Relaxed crystal structures

Sr2H2S3 (P-3m1), relaxed in HSE06+D3:
{"group": "P-3m1", "cell": {"a": 4.369, "c": 9.583}, "sites": [["Sr", "2d", "1/3", "2/3", 0.1768], ["H", "2d", "1/3", "2/3", 0.5307], ["S", "1a", 0, 0, 0], ["S", "2d", "1/3", "2/3", 0.6702]]}

SrS (Fm-3m), relaxed in HSE06+D3:
{"group": "Fm-3m", "cell": {"a": 5.941}, "sites": [["Sr", "4a", 0, 0, 0], ["S", "4b", 0.5, 0.5, 0.5]]}

SrS2 (I4/mcm), relaxed in HSE06+D3:
{"group": "I4/mcm", "cell": {"a": 6.023, "c": 7.532}, "sites": [["Sr", "4a", 0, 0, 0.25], ["S", "8h", 0.1227, 0.6227, 0]]}

SrS3 (P-421m), relaxed in HSE06+D3:
{"group": "P-42_1m", "cell": {"a": 6.611, "c": 3.854}, "sites": [["Sr", "2a", 0, 0, 0], ["S", "2c", 0, 0.5, 0.1925], ["S", "4e", 0.186, 0.686, 0.4806]]}

SrCaS4 (I422), relaxed in HSE06+D3:
{"group": "I422", "cell": {"a": 5.928, "c": 7.302}, "sites": [["Sr", "2a", 0, 0, 0], ["Ca", "2b", 0, 0, 0.5], ["S", "8j", 0.1243, 0.6243, 0.25]]}

SrSeS (Ima2), relaxed in HSE06+D3:
{"group": "Ima2", "cell": {"a": 7.676, "b": 6.209, "c": 6.158}, "sites": [["Sr", "4a", 0, 0, 0], ["S", "4b", 0.25, 0.1347, 0.6409], ["Se", "4b", 0.25, 0.8792, 0.3853]]}

SrCaSe2S2 (F222), relaxed in HSE06+D3:
{"group": "F222", "cell": {"a": 8.608, "b": 8.637, "c": 7.465}, "sites": [["Sr", "4a", 0, 0, 0], ["Ca", "4b", 0, 0, 0.5], ["Se", "8j", 0.3861, 0.25, 0.25], ["S", "8i", 0.25, 0.8719, 0.25]]}

SrMgS4 (I422), relaxed in HSE06+D3:
{"group": "I422", "cell": {"a": 5.836, "c": 7.021}, "sites": [["Sr", "2a", 0, 0, 0], ["Mg", "2b", 0, 0, 0.5], ["S", "8j", 0.1256, 0.6256, 0.25]]}

SrCaSe2S2 (C2), relaxed in HSE06+D3:
{"group": "I2", "cell": {"a": 6.129, "b": 6.058, "c": 7.448, "beta": 90.5}, "sites": [["Sr", "2a", 0, 0, 0], ["Ca", "2b", 0, 0.0014, 0.5], ["S", "4c", 0.1346, 0.6433, 0.2525], ["Se", "4c", 0.8766, 0.3836, 0.2498]]}

SrCaSeS3 (C2), relaxed in HSE06+D3:
{"group": "C2", "cell": {"a": 7.382, "b": 8.494, "c": 5.617, "beta": 130.76}, "sites": [["Sr", "2a", 0, 0, 0], ["Ca", "2a", 0, 0.5004, 0], ["S", "2b", 0, 0.8909, 0.5], ["Se", "2b", 0, 0.6296, 0.5], ["S", "4c", 0.1218, 0.2545, 0.7464]]}
